Relaxed structures from a DFT study of InP (F-43m); under a constant hydrostatic pressure of 4 GPa, in tension along [100]

They can include metastable forms, forms that only their symmetry keeps from distorting, and reference structures, such as a clean host or a free molecule. Many lattices were held, and may come from another functional.

The crystal (InP), relaxed in r2SCAN with its tensile strain held at 1% and its other strains free, under a hydrostatic pressure of 4 GPa:
{"group": "I-4m2", "cell": {"a": 4.089, "c": 5.862}, "sites": [["In", "2a", 0, 0, 0], ["P", "2d", 0, 0.5, 0.75]]}

The crystal (InP), relaxed in r2SCAN with its tensile strain held at 2.5% and its other strains free, under a hydrostatic pressure of 4 GPa:
{"group": "I-4m2", "cell": {"a": 4.066, "c": 5.949}, "sites": [["In", "2a", 0, 0, 0], ["P", "2d", 0, 0.5, 0.75]]}

The crystal (InP), relaxed in r2SCAN with its tensile strain held at 5% and its other strains free, under a hydrostatic pressure of 4 GPa:
{"group": "I-4m2", "cell": {"a": 4.029, "c": 6.094}, "sites": [["In", "2a", 0, 0, 0], ["P", "2d", 0, 0.5, 0.75]]}

The crystal (InP), relaxed in r2SCAN with its tensile strain held at 7.5% and its other strains free, under a hydrostatic pressure of 4 GPa:
{"group": "I-4m2", "cell": {"a": 3.995, "c": 6.24}, "sites": [["In", "2a", 0, 0, 0], ["P", "2d", 0, 0.5, 0.75]]}

The crystal (InP), relaxed in r2SCAN with its tensile strain held at 10% and its other strains free, under a hydrostatic pressure of 4 GPa:
{"group": "I-4m2", "cell": {"a": 3.963, "c": 6.385}, "sites": [["In", "2a", 0, 0, 0], ["P", "2d", 0, 0.5, 0.75]]}

The crystal (InP), relaxed in r2SCAN with its tensile strain held at 12.5% and its other strains free, under a hydrostatic pressure of 4 GPa:
{"group": "I-4m2", "cell": {"a": 3.933, "c": 6.53}, "sites": [["In", "2a", 0, 0, 0], ["P", "2d", 0, 0.5, 0.75]]}

The crystal (InP), relaxed in r2SCAN with its tensile strain held at 15% and its other strains free, under a hydrostatic pressure of 4 GPa:
{"group": "I-4m2", "cell": {"a": 3.906, "c": 6.675}, "sites": [["In", "2a", 0, 0, 0], ["P", "2d", 0, 0.5, 0.75]]}

The crystal (InP), relaxed in r2SCAN with its tensile strain held at 17.5% and its other strains free, under a hydrostatic pressure of 4 GPa:
{"group": "I-4m2", "cell": {"a": 3.881, "c": 6.82}, "sites": [["In", "2a", 0, 0, 0], ["P", "2d", 0, 0.5, 0.75]]}

The crystal (InP), relaxed in r2SCAN with its tensile strain held at 20% and its other strains free, under a hydrostatic pressure of 4 GPa:
{"group": "I-4m2", "cell": {"a": 3.859, "c": 6.965}, "sites": [["In", "2a", 0, 0, 0], ["P", "2d", 0, 0.5, 0.75]]}

The crystal (InP), relaxed in r2SCAN with its tensile strain held at 22.5% and its other strains free, under a hydrostatic pressure of 4 GPa:
{"group": "I-4m2", "cell": {"a": 3.839, "c": 7.11}, "sites": [["In", "2a", 0, 0, 0], ["P", "2d", 0, 0.5, 0.75]]}

The crystal (InP), relaxed in r2SCAN with its tensile strain held at 25% and its other strains free, under a hydrostatic pressure of 4 GPa:
{"group": "I-4m2", "cell": {"a": 3.82, "c": 7.255}, "sites": [["In", "2a", 0, 0, 0], ["P", "2d", 0, 0.5, 0.75]]}

The crystal (InP), relaxed in r2SCAN with its tensile strain held at 27.5% and its other strains free, under a hydrostatic pressure of 4 GPa:
{"group": "I-4m2", "cell": {"a": 3.799, "c": 7.4}, "sites": [["In", "2a", 0, 0, 0], ["P", "2d", 0, 0.5, 0.75]]}

The crystal (InP), relaxed in r2SCAN with its tensile strain held at 30% and its other strains free, under a hydrostatic pressure of 4 GPa:
{"group": "I-4m2", "cell": {"a": 3.773, "c": 7.545}, "sites": [["In", "2a", 0, 0, 0], ["P", "2d", 0, 0.5, 0.75]]}

The crystal (InP), relaxed in r2SCAN with its tensile strain held at 35% and its other strains free, under a hydrostatic pressure of 4 GPa:
{"group": "I-4m2", "cell": {"a": 3.704, "c": 7.836}, "sites": [["In", "2a", 0, 0, 0], ["P", "2d", 0, 0.5, 0.75]]}

The crystal (InP), relaxed in r2SCAN with its tensile strain held at 37.5% and its other strains free, under a hydrostatic pressure of 4 GPa:
{"group": "I-4m2", "cell": {"a": 3.646, "c": 7.981}, "sites": [["In", "2a", 0, 0, 0], ["P", "2d", 0, 0.5, 0.75]]}

The crystal (InP), relaxed in r2SCAN with its tensile strain held at 32.5% and its other strains free, under a hydrostatic pressure of 4 GPa:
{"group": "I-4m2", "cell": {"a": 3.742, "c": 7.691}, "sites": [["In", "2a", 0, 0, 0], ["P", "2d", 0, 0.5, 0.75]]}

The crystal (InP), relaxed in PBEsol with its tensile strain held at 1% and its other strains free, under a hydrostatic pressure of 4 GPa:
{"group": "I-4m2", "cell": {"a": 4.068, "c": 5.833}, "sites": [["In", "2a", 0, 0, 0], ["P", "2d", 0, 0.5, 0.75]]}

The crystal (InP), relaxed in PBEsol with its tensile strain held at 2.5% and its other strains free, under a hydrostatic pressure of 4 GPa:
{"group": "I-4m2", "cell": {"a": 4.045, "c": 5.92}, "sites": [["In", "2a", 0, 0, 0], ["P", "2d", 0, 0.5, 0.75]]}

The crystal (InP), relaxed in PBEsol with its tensile strain held at 5% and its other strains free, under a hydrostatic pressure of 4 GPa:
{"group": "I-4m2", "cell": {"a": 4.008, "c": 6.064}, "sites": [["In", "2a", 0, 0, 0], ["P", "2d", 0, 0.5, 0.75]]}

The crystal (InP), relaxed in PBEsol with its tensile strain held at 7.5% and its other strains free, under a hydrostatic pressure of 4 GPa:
{"group": "I-4m2", "cell": {"a": 3.973, "c": 6.209}, "sites": [["In", "2a", 0, 0, 0], ["P", "2d", 0, 0.5, 0.75]]}

The crystal (InP), relaxed in PBEsol with its tensile strain held at 10% and its other strains free, under a hydrostatic pressure of 4 GPa:
{"group": "I-4m2", "cell": {"a": 3.94, "c": 6.353}, "sites": [["In", "2a", 0, 0, 0], ["P", "2d", 0, 0.5, 0.75]]}

The crystal (InP), relaxed in PBEsol with its tensile strain held at 12.5% and its other strains free, under a hydrostatic pressure of 4 GPa:
{"group": "I-4m2", "cell": {"a": 3.909, "c": 6.498}, "sites": [["In", "2a", 0, 0, 0], ["P", "2d", 0, 0.5, 0.75]]}

The crystal (InP), relaxed in PBEsol with its tensile strain held at 15% and its other strains free, under a hydrostatic pressure of 4 GPa:
{"group": "I-4m2", "cell": {"a": 3.881, "c": 6.642}, "sites": [["In", "2a", 0, 0, 0], ["P", "2d", 0, 0.5, 0.75]]}

The crystal (InP), relaxed in PBEsol with its tensile strain held at 17.5% and its other strains free, under a hydrostatic pressure of 4 GPa:
{"group": "I-4m2", "cell": {"a": 3.855, "c": 6.786}, "sites": [["In", "2a", 0, 0, 0], ["P", "2d", 0, 0.5, 0.75]]}

The crystal (InP), relaxed in PBEsol with its tensile strain held at 20% and its other strains free, under a hydrostatic pressure of 4 GPa:
{"group": "I-4m2", "cell": {"a": 3.831, "c": 6.931}, "sites": [["In", "2a", 0, 0, 0], ["P", "2d", 0, 0.5, 0.75]]}

The crystal (InP), relaxed in PBEsol with its tensile strain held at 22.5% and its other strains free, under a hydrostatic pressure of 4 GPa:
{"group": "I-4m2", "cell": {"a": 3.807, "c": 7.075}, "sites": [["In", "2a", 0, 0, 0], ["P", "2d", 0, 0.5, 0.75]]}

The crystal (InP), relaxed in PBEsol with its tensile strain held at 25% and its other strains free, under a hydrostatic pressure of 4 GPa:
{"group": "I-4m2", "cell": {"a": 3.781, "c": 7.22}, "sites": [["In", "2a", 0, 0, 0], ["P", "2d", 0, 0.5, 0.75]]}

The crystal (InP), relaxed in PBEsol with its tensile strain held at 27.5% and its other strains free, under a hydrostatic pressure of 4 GPa:
{"group": "I-4m2", "cell": {"a": 3.749, "c": 7.364}, "sites": [["In", "2a", 0, 0, 0], ["P", "2d", 0, 0.5, 0.75]]}

The crystal (InP), relaxed in PBEsol with its tensile strain held at 32.5% and its other strains free, under a hydrostatic pressure of 4 GPa:
{"group": "I-4m2", "cell": {"a": 3.669, "c": 7.653}, "sites": [["In", "2a", 0, 0, 0], ["P", "2d", 0, 0.5, 0.75]]}

The crystal (InP), relaxed in PBEsol with its tensile strain held at 30% and its other strains free, under a hydrostatic pressure of 4 GPa:
{"group": "I-4m2", "cell": {"a": 3.714, "c": 7.508}, "sites": [["In", "2a", 0, 0, 0], ["P", "2d", 0, 0.5, 0.75]]}

The crystal (InP), relaxed in RPBE with its tensile strain held at 1% and its other strains free, under a hydrostatic pressure of 4 GPa:
{"group": "I-4m2", "cell": {"a": 4.15, "c": 5.95}, "sites": [["In", "2a", 0, 0, 0], ["P", "2d", 0, 0.5, 0.75]]}

The crystal (InP), relaxed in RPBE with its tensile strain held at 2.5% and its other strains free, under a hydrostatic pressure of 4 GPa:
{"group": "I-4m2", "cell": {"a": 4.127, "c": 6.038}, "sites": [["In", "2a", 0, 0, 0], ["P", "2d", 0, 0.5, 0.75]]}

The crystal (InP), relaxed in RPBE with its tensile strain held at 5% and its other strains free, under a hydrostatic pressure of 4 GPa:
{"group": "I-4m2", "cell": {"a": 4.091, "c": 6.185}, "sites": [["In", "2a", 0, 0, 0], ["P", "2d", 0, 0.5, 0.75]]}

The crystal (InP), relaxed in RPBE with its tensile strain held at 7.5% and its other strains free, under a hydrostatic pressure of 4 GPa:
{"group": "I-4m2", "cell": {"a": 4.058, "c": 6.333}, "sites": [["In", "2a", 0, 0, 0], ["P", "2d", 0, 0.5, 0.75]]}

The crystal (InP), relaxed in RPBE with its tensile strain held at 10% and its other strains free, under a hydrostatic pressure of 4 GPa:
{"group": "I-4m2", "cell": {"a": 4.026, "c": 6.48}, "sites": [["In", "2a", 0, 0, 0], ["P", "2d", 0, 0.5, 0.75]]}

The crystal (InP), relaxed in RPBE with its tensile strain held at 12.5% and its other strains free, under a hydrostatic pressure of 4 GPa:
{"group": "I-4m2", "cell": {"a": 3.997, "c": 6.627}, "sites": [["In", "2a", 0, 0, 0], ["P", "2d", 0, 0.5, 0.75]]}

The crystal (InP), relaxed in RPBE with its tensile strain held at 15% and its other strains free, under a hydrostatic pressure of 4 GPa:
{"group": "I-4m2", "cell": {"a": 3.971, "c": 6.774}, "sites": [["In", "2a", 0, 0, 0], ["P", "2d", 0, 0.5, 0.75]]}

The crystal (InP), relaxed in RPBE with its tensile strain held at 17.5% and its other strains free, under a hydrostatic pressure of 4 GPa:
{"group": "I-4m2", "cell": {"a": 3.947, "c": 6.922}, "sites": [["In", "2a", 0, 0, 0], ["P", "2d", 0, 0.5, 0.75]]}

The crystal (InP), relaxed in RPBE with its tensile strain held at 20% and its other strains free, under a hydrostatic pressure of 4 GPa:
{"group": "I-4m2", "cell": {"a": 3.925, "c": 7.069}, "sites": [["In", "2a", 0, 0, 0], ["P", "2d", 0, 0.5, 0.75]]}

The crystal (InP), relaxed in RPBE with its tensile strain held at 22.5% and its other strains free, under a hydrostatic pressure of 4 GPa:
{"group": "I-4m2", "cell": {"a": 3.905, "c": 7.216}, "sites": [["In", "2a", 0, 0, 0], ["P", "2d", 0, 0.5, 0.75]]}

The crystal (InP), relaxed in RPBE with its tensile strain held at 25% and its other strains free, under a hydrostatic pressure of 4 GPa:
{"group": "I-4m2", "cell": {"a": 3.884, "c": 7.364}, "sites": [["In", "2a", 0, 0, 0], ["P", "2d", 0, 0.5, 0.75]]}

The crystal (InP), relaxed in RPBE with its tensile strain held at 27.5% and its other strains free, under a hydrostatic pressure of 4 GPa:
{"group": "I-4m2", "cell": {"a": 3.861, "c": 7.511}, "sites": [["In", "2a", 0, 0, 0], ["P", "2d", 0, 0.5, 0.75]]}

The crystal (InP), relaxed in RPBE with its tensile strain held at 30% and its other strains free, under a hydrostatic pressure of 4 GPa:
{"group": "I-4m2", "cell": {"a": 3.831, "c": 7.658}, "sites": [["In", "2a", 0, 0, 0], ["P", "2d", 0, 0.5, 0.75]]}

The crystal (InP), relaxed in RPBE with its tensile strain held at 35% and its other strains free, under a hydrostatic pressure of 4 GPa:
{"group": "I-4m2", "cell": {"a": 3.755, "c": 7.953}, "sites": [["In", "2a", 0, 0, 0], ["P", "2d", 0, 0.5, 0.75]]}

The crystal (InP), relaxed in RPBE with its tensile strain held at 32.5% and its other strains free, under a hydrostatic pressure of 4 GPa:
{"group": "I-4m2", "cell": {"a": 3.799, "c": 7.805}, "sites": [["In", "2a", 0, 0, 0], ["P", "2d", 0, 0.5, 0.75]]}
